Relaxed point defects in TaNbC2 (R-3m)

Each is one defect in a periodic cell, named by the atoms that it adds and removes. Nearby atoms may have rearranged, and its site needn't be the most stable one. Unless it was free, the lattice is the bulk crystal's, which may come from another functional.

Sr in place of one Nb atom (C30Nb14SrTa15), relaxed in r2SCAN:
60
Lattice="-4.743 -8.215 0 4.743 -6.3895 -5.167 7.9049 0.9128 5.167" pbc="T T T"
Ta 3.17 -9.129 -5.154
Ta 1.587 -11.854 -5.139
Ta 4.74 -6.395 -5.13
C 1.583 -13.689 -3.882
C 3.176 -10.949 -3.884
C 4.747 -8.22 -3.882
Nb 3.173 -12.78 -2.587
Nb -1.569 -10.068 -2.584
Nb 1.578 -10.035 -2.587
Nb 4.755 -10.041 -2.577
Nb 0.042 -7.302 -2.597
Nb 3.159 -7.296 -2.577
Nb 6.344 -7.308 -2.585
Nb 1.585 -4.562 -2.583
Nb 4.732 -4.554 -2.579
C 1.585 -11.857 -1.282
C 4.74 -11.863 -1.255
C -0.021 -9.111 -1.309
C 3.157 -9.127 -1.28
C 6.331 -9.128 -1.264
C 1.583 -6.387 -1.272
C 4.749 -6.388 -1.281
C 7.919 -6.388 -1.272
C 3.164 -3.648 -1.27
C -3.17 -9.235 -1.176
C -1.482 -6.327 -1.181
C 0.012 -3.653 -1.25
Ta 3.162 -10.949 -0.01
Ta 6.293 -10.934 0.036
Ta -1.567 -8.218 0.026
Ta 1.548 -8.227 -0.022
Ta 4.744 -8.222 -0.025
Ta 7.944 -8.23 -0.033
Ta 0.042 -5.46 0.024
Ta 3.156 -5.468 -0.022
Ta 6.336 -5.467 -0.034
Ta 9.49 -5.475 0.002
Ta 1.593 -2.778 0.026
Ta 4.74 -2.693 -0.023
C 3.071 -7.36 1.183
C 6.42 -7.349 1.173
C 4.759 -4.452 1.178
C 4.716 -10.025 1.281
C 7.906 -10.036 1.268
C 0.007 -7.3 1.275
C 9.498 -7.301 1.258
C 1.61 -4.577 1.313
C 7.906 -4.558 1.261
C 11.061 -4.561 1.275
C 3.168 -1.824 1.273
C 6.32 -1.818 1.253
Nb 3.144 -9.16 2.587
Nb 1.547 -6.385 2.6
Sr 4.747 -6.387 2.585
Nb 3.158 -3.619 2.587
Nb 6.35 -3.614 2.583
Nb 4.747 -0.91 2.586
C 4.778 -2.749 3.889
C 6.331 -0.001 3.909
C 3.074 -5.426 3.997
